Relaxed surfaces of SbBiLiCuS4 (Pmn21)

Miller indices refer to the conventional cell with roughly a = 3.9 Å, b = 6.1 Å, c = 14.8 Å. A slab's termination, or an adsorbate's site, needn't be the most stable one. Unless it was free, the lattice is the bulk crystal's, which may come from another functional.

A (001) slab (2 Bi, 2 Cu, 2 Li, 8 S and 2 Sb atoms), relaxed in r2SCAN+D4 with the first 8 atoms held:
16
Lattice="3.871 0 0 0 6.132 0 0 0 26.9839" pbc="T T F"
Sb 1.936 0.072 10.73
S 1.936 3.821 11.134
S 0 0.642 12.359
Li 0 3.094 12.398
Cu 0 0.033 14.586
S 0 3.88 14.6
S 1.936 0.711 15.658
Bi 1.936 3.198 16.256
S 1.936 2.378 7.062
Cu 1.936 0.271 7.776
S 0 5.441 8.265
Bi 0 2.918 8.758
Sb 0 6.031 18.117
S 0 2.282 18.603
S 1.936 5.502 19.735
Li 1.936 3.031 19.756

A (110) slab (8 Bi, 8 Cu, 8 Li, 32 S and 8 Sb atoms), relaxed in r2SCAN+D4:
64
Lattice="7.2517 0 0 0 14.7116 0 0 0 29.2669" pbc="T T F"
Sb 5.231 0.833 7.513
S 0.084 1.485 8.389
S 3.556 2.413 8.553
S 1.37 12.356 8.996
Bi 0.527 6.437 9.125
S 4.832 13.655 9.106
Cu 4.078 4.321 9.481
Li 1.457 10.145 9.584
S 6.122 4.825 10.189
S 2.615 5.778 10.293
Bi 7.197 13.978 10.252
Li 6.855 2.585 10.47
Sb 3.159 0.834 10.559
S 0.174 8.507 10.796
S 3.486 9.947 10.879
Cu 2.61 12.067 10.851
S 5.16 1.423 11.804
S 1.582 2.553 11.9
Li 5.588 10.017 12.071
Cu 2.074 4.764 12.287
Sb 2.264 8.371 12.26
S 6.452 12.208 12.295
Bi 5.535 6.42 12.355
S 2.717 13.416 12.597
S 0.441 5.798 13.536
S 3.94 4.777 13.586
Cu 1.033 12.187 13.665
Bi 5.019 13.823 13.701
Sb 1.039 0.982 13.775
Li 4.725 2.594 13.863
S 5.284 8.709 14.138
S 1.514 9.971 14.062
S 3.04 1.353 15.129
S 6.809 2.616 15.205
Li 3.599 9.95 15.404
Sb 0.033 8.338 15.492
Cu 0.039 4.831 15.602
Bi 3.305 6.468 15.566
S 4.383 12.133 15.681
S 0.631 13.154 15.731
S 5.607 6.06 16.669
Bi 2.789 13.776 16.912
Sb 6.059 1.015 17.007
S 1.871 4.852 16.972
Cu 6.249 12.12 16.98
Li 2.735 2.662 17.196
S 6.742 9.909 17.367
S 3.164 8.778 17.463
S 4.837 2.591 18.388
Cu 5.713 4.711 18.416
S 0.898 1.151 18.471
Sb 5.164 8.19 18.708
Li 1.468 9.941 18.797
Bi 1.127 6.622 19.015
S 5.708 13.134 18.974
S 2.202 12.18 19.078
Li 6.866 2.789 19.683
Cu 4.246 11.677 19.786
Bi 0.545 13.793 20.142
S 3.492 6.299 20.161
S 6.954 5 20.27
S 4.767 9.768 20.714
S 0.988 8.84 20.878
Sb 3.092 8.189 21.754

A (105) slab (10 Bi, 10 Cu, 10 Li, 40 S and 10 Sb atoms), relaxed in r2SCAN+D4 with the first 22 atoms held:
80
Lattice="6.132 0 0 0 24.3115 0 0 0 24.9133" pbc="T T F"
Li 3.038 8.94 10.491
Li 3.094 21.096 10.491
S 2.311 6.635 10.656
S 3.821 18.79 10.656
S 0.711 0.298 11.915
S 5.421 12.454 11.915
S 2.252 10.273 12.244
Cu 6.099 10.264 12.233
Cu 0.033 22.42 12.233
S 3.88 22.429 12.244
Bi 3.198 0.66 12.391
Bi 2.934 12.816 12.391
Sb 6.06 3.308 12.677
Sb 0.072 15.464 12.677
S 5.49 5.835 12.802
Li 3.038 5.858 12.833
S 0.642 17.991 12.802
Li 3.094 18.014 12.833
S 2.311 3.553 12.998
S 3.821 15.708 12.998
S 5.421 9.372 14.257
S 0.711 21.528 14.257
S 0.593 6.412 7.256
S 5.539 18.568 7.256
S 3.75 4.231 7.56
S 2.382 16.387 7.56
Bi 2.931 6.783 7.928
Bi 3.201 18.939 7.928
Sb 5.999 9.667 8.056
S 5.537 11.987 8.07
Sb 0.133 21.823 8.056
S 0.595 24.143 8.07
Cu 5.879 4.577 8.194
Li 3.195 11.849 8.171
Cu 0.253 16.733 8.194
Li 2.937 24.005 8.171
S 2.283 9.658 8.295
S 3.849 21.813 8.295
S 0.662 3.268 9.735
S 5.47 15.424 9.735
Cu 6.114 1.044 9.872
S 3.841 1.1 9.862
Cu 0.018 13.2 9.872
S 2.291 13.256 9.862
Bi 3.207 3.622 10.007
Bi 2.925 15.778 10.007
Sb 5.987 6.427 10.343
Sb 0.146 18.583 10.343
S 5.446 8.91 10.526
S 0.686 21.066 10.526
Cu 6.108 7.128 14.593
Cu 0.024 19.284 14.593
S 2.261 7.156 14.664
S 3.871 19.312 14.664
Bi 2.873 9.721 14.777
Bi 3.259 21.877 14.777
Sb 6.042 0.398 14.946
Sb 0.09 12.553 14.946
Li 2.99 2.875 15.241
S 5.485 2.864 15.187
S 0.647 15.02 15.187
Li 3.142 15.031 15.241
S 2.319 0.498 15.299
S 3.813 12.654 15.299
Cu 0.38 4.402 16.45
Cu 5.752 16.558 16.45
S 5.42 6.318 16.628
S 0.712 18.474 16.628
Sb 6.028 9.328 16.869
Sb 0.104 21.483 16.869
Bi 2.907 6.372 17.149
Bi 3.225 18.528 17.149
S 2.389 3.936 17.215
S 3.743 16.092 17.215
S 0.591 11.794 17.277
S 5.541 23.949 17.277
Li 3.107 11.882 17.476
Li 3.025 24.037 17.476
S 3.795 9.561 17.626
S 2.337 21.717 17.626

A (103) slab (8 Bi, 8 Cu, 8 Li, 32 S and 8 Sb atoms), relaxed in r2SCAN+D4 with the first 32 atoms held:
64
Lattice="6.132 0 0 0 18.7429 0 0 0 24.964" pbc="T T F"
S 0.642 7.791 10.268
Li 3.094 7.822 10.293
Li 3.038 17.193 10.293
S 5.49 17.162 10.268
S 5.421 2.208 10.793
Sb 0.072 5.313 10.779
S 0.711 11.579 10.793
Sb 6.06 14.685 10.779
S 3.821 5.63 11.029
S 2.311 15.002 11.029
Bi 2.934 2.678 11.164
Bi 3.198 12.049 11.164
Cu 6.099 0.167 11.648
Cu 0.033 9.539 11.648
S 2.252 0.179 11.657
S 3.88 9.55 11.657
S 0.642 5.392 13.307
Li 3.094 5.423 13.331
Li 3.038 14.795 13.331
S 5.49 14.764 13.307
Sb 0.072 2.915 13.817
S 0.711 9.181 13.832
Sb 6.06 12.286 13.817
S 5.421 18.552 13.832
S 3.821 3.232 14.067
S 2.311 12.603 14.067
Bi 2.934 0.279 14.202
Bi 3.198 9.651 14.202
Cu 0.033 7.14 14.687
S 3.88 7.152 14.696
S 2.252 16.523 14.696
Cu 6.099 16.512 14.687
S 5.569 0.871 7.232
S 0.563 10.243 7.232
Li 3.243 0.81 7.522
Li 2.889 10.182 7.522
Sb 0.111 7.976 7.725
Sb 6.021 17.348 7.725
S 5.551 4.634 7.908
S 0.581 14.006 7.908
S 3.821 8.04 7.984
S 2.311 17.412 7.984
Bi 3.204 5.221 8.285
Bi 2.928 14.592 8.285
Cu 0.025 2.549 8.639
S 2.306 2.68 8.637
Cu 6.107 11.92 8.639
S 3.826 12.052 8.637
S 0.645 2.89 16.223
S 5.487 12.261 16.223
Li 3.117 2.989 16.405
Li 3.015 12.361 16.405
Sb 5.97 0.157 16.458
Sb 0.162 9.529 16.458
S 0.742 6.737 16.854
S 5.39 16.108 16.854
Cu 5.81 4.761 17.017
Cu 0.322 14.132 17.017
S 3.769 0.695 17.05
S 2.363 10.066 17.05
Bi 3.292 6.948 17.3
Bi 2.84 16.32 17.3
S 3.799 4.605 17.909
S 2.333 13.976 17.909
